Relaxed structures from a DFT study of CH2N adsorbed on Rh(111)

They can include metastable forms and reference structures, such as a clean host or a free molecule. Learned potentials proposed many of the starting structures, and made any amorphous part.

A slab (CH2NRh64), relaxed in rev-vdW-DF2 with the first 32 atoms held:
68
Lattice="10.7803 0 0 -5.3901 9.336 0 0 0 22.5" pbc="T T F"
Rh 0 1.556 6
Rh 2.695 1.556 6
Rh 5.39 1.556 6
Rh 8.085 1.556 6
Rh -1.347 3.89 6
Rh 1.347 3.89 6
Rh 4.043 3.89 6
Rh 6.738 3.89 6
Rh -2.695 6.224 6
Rh 0 6.224 6
Rh 2.695 6.224 6
Rh 5.39 6.224 6
Rh -4.043 8.558 6
Rh -1.348 8.558 6
Rh 1.348 8.558 6
Rh 4.043 8.558 6
Rh 1.347 0.778 8.2
Rh 4.043 0.778 8.2
Rh 6.738 0.778 8.2
Rh 9.433 0.778 8.2
Rh 0 3.112 8.2
Rh 2.695 3.112 8.2
Rh 5.39 3.112 8.2
Rh 8.085 3.112 8.2
Rh -1.347 5.446 8.2
Rh 1.347 5.446 8.2
Rh 4.043 5.446 8.2
Rh 6.738 5.446 8.2
Rh -2.695 7.78 8.2
Rh 0 7.78 8.2
Rh 2.695 7.78 8.2
Rh 5.39 7.78 8.2
Rh 2.69 0.013 10.383
Rh 5.382 0.017 10.374
Rh 8.078 0.003 10.361
Rh 10.776 0.002 10.364
Rh 1.351 2.329 10.381
Rh 4.041 2.34 10.352
Rh 6.727 2.335 10.367
Rh 9.429 2.334 10.371
Rh 0.003 4.666 10.356
Rh 2.699 4.659 10.375
Rh 5.385 4.662 10.373
Rh 8.074 4.668 10.36
Rh -1.354 7.011 10.357
Rh 1.342 7.005 10.371
Rh 4.037 7.002 10.364
Rh 6.728 7.009 10.368
Rh -0.027 1.554 12.534
Rh 8.073 1.557 12.538
Rh -1.359 3.896 12.528
Rh 1.294 3.92 12.524
Rh 6.767 3.913 12.524
Rh -2.703 6.228 12.525
Rh -0.012 6.229 12.527
Rh 2.686 6.234 12.536
Rh 5.374 6.225 12.536
Rh -1.354 8.519 12.521
Rh -4.064 8.552 12.533
Rh 1.343 8.557 12.537
Rh 4.032 8.56 12.529
Rh 2.642 1.537 12.637
Rh 5.428 1.531 12.623
Rh 4.028 3.945 12.622
N 4.097 2.371 13.821
C 3.212 1.871 14.725
H 3.475 0.942 15.241
H 2.553 2.576 15.243

A slab (CH2NRh64), relaxed in rev-vdW-DF2 with the first 32 atoms held:
68
Lattice="10.7803 0 0 -5.3901 9.336 0 0 0 22.5" pbc="T T F"
Rh 0 1.556 6
Rh 2.695 1.556 6
Rh 5.39 1.556 6
Rh 8.085 1.556 6
Rh -1.347 3.89 6
Rh 1.347 3.89 6
Rh 4.043 3.89 6
Rh 6.738 3.89 6
Rh -2.695 6.224 6
Rh 0 6.224 6
Rh 2.695 6.224 6
Rh 5.39 6.224 6
Rh -4.043 8.558 6
Rh -1.348 8.558 6
Rh 1.348 8.558 6
Rh 4.043 8.558 6
Rh 1.347 0.778 8.2
Rh 4.043 0.778 8.2
Rh 6.738 0.778 8.2
Rh 9.433 0.778 8.2
Rh 0 3.112 8.2
Rh 2.695 3.112 8.2
Rh 5.39 3.112 8.2
Rh 8.085 3.112 8.2
Rh -1.347 5.446 8.2
Rh 1.347 5.446 8.2
Rh 4.043 5.446 8.2
Rh 6.738 5.446 8.2
Rh -2.695 7.78 8.2
Rh 0 7.78 8.2
Rh 2.695 7.78 8.2
Rh 5.39 7.78 8.2
Rh 2.696 0.001 10.362
Rh 8.084 0.005 10.364
Rh 10.777 0.003 10.365
Rh 1.341 2.342 10.364
Rh 4.039 2.338 10.361
Rh 6.737 2.341 10.365
Rh -1.347 2.351 10.382
Rh -2.696 4.673 10.361
Rh -0.01 4.671 10.365
Rh 2.687 4.675 10.363
Rh 5.389 4.671 10.363
Rh -4.032 7 10.381
Rh -1.355 6.999 10.368
Rh 1.329 6.997 10.402
Rh 4.04 7.009 10.366
Rh -0.003 9.334 10.364
Rh -0.002 1.566 12.532
Rh 2.688 1.559 12.527
Rh 5.391 1.558 12.528
Rh 8.09 1.571 12.531
Rh 1.388 3.872 12.53
Rh 4.038 3.898 12.528
Rh 6.684 3.872 12.532
Rh 2.713 6.232 12.535
Rh 5.394 6.232 12.533
Rh -4.044 8.566 12.532
Rh -1.353 8.613 12.528
Rh 1.355 8.578 12.532
Rh 4.043 8.569 12.532
Rh -1.358 3.851 12.618
Rh -2.752 6.252 12.629
Rh 0.071 6.266 12.644
N -1.408 5.427 13.825
C -0.524 5.931 14.722
H 0.141 5.232 15.24
H -0.779 6.864 15.235

A slab (CH2NRh64), relaxed in rev-vdW-DF2 with the first 32 atoms held:
68
Lattice="10.7803 0 0 -5.3901 9.336 0 0 0 22.5" pbc="T T F"
Rh 0 1.556 6
Rh 2.695 1.556 6
Rh 5.39 1.556 6
Rh 8.085 1.556 6
Rh -1.347 3.89 6
Rh 1.347 3.89 6
Rh 4.043 3.89 6
Rh 6.738 3.89 6
Rh -2.695 6.224 6
Rh 0 6.224 6
Rh 2.695 6.224 6
Rh 5.39 6.224 6
Rh -4.043 8.558 6
Rh -1.348 8.558 6
Rh 1.348 8.558 6
Rh 4.043 8.558 6
Rh 1.347 0.778 8.2
Rh 4.043 0.778 8.2
Rh 6.738 0.778 8.2
Rh 9.433 0.778 8.2
Rh 0 3.112 8.2
Rh 2.695 3.112 8.2
Rh 5.39 3.112 8.2
Rh 8.085 3.112 8.2
Rh -1.347 5.446 8.2
Rh 1.347 5.446 8.2
Rh 4.043 5.446 8.2
Rh 6.738 5.446 8.2
Rh -2.695 7.78 8.2
Rh 0 7.78 8.2
Rh 2.695 7.78 8.2
Rh 5.39 7.78 8.2
Rh 2.688 0.006 10.365
Rh 1.34 2.338 10.362
Rh 4.034 2.336 10.366
Rh 6.731 2.333 10.361
Rh 9.423 2.333 10.365
Rh -0.004 4.677 10.365
Rh 2.687 4.686 10.384
Rh 5.38 4.673 10.365
Rh 8.078 4.672 10.362
Rh -1.35 7.008 10.361
Rh 1.348 7.005 10.367
Rh 4.035 7.006 10.358
Rh 6.728 7.008 10.365
Rh 0.007 9.332 10.401
Rh 2.692 9.333 10.367
Rh 5.37 9.334 10.384
Rh -0.016 1.561 12.529
Rh 2.676 1.567 12.532
Rh 5.365 1.583 12.535
Rh 8.069 1.606 12.525
Rh -1.354 3.893 12.529
Rh 1.335 3.901 12.529
Rh 4.024 3.905 12.534
Rh 6.728 3.892 12.528
Rh -2.702 6.232 12.527
Rh -0.052 6.212 12.525
Rh 5.43 6.201 12.533
Rh -4.065 8.567 12.533
Rh -1.384 8.566 12.535
Rh 2.7 6.185 12.622
Rh 4.078 8.573 12.623
Rh 1.256 8.61 12.65
N 2.723 7.763 13.828
C 1.842 8.266 14.727
H 1.17 7.569 15.239
H 2.102 9.195 15.245
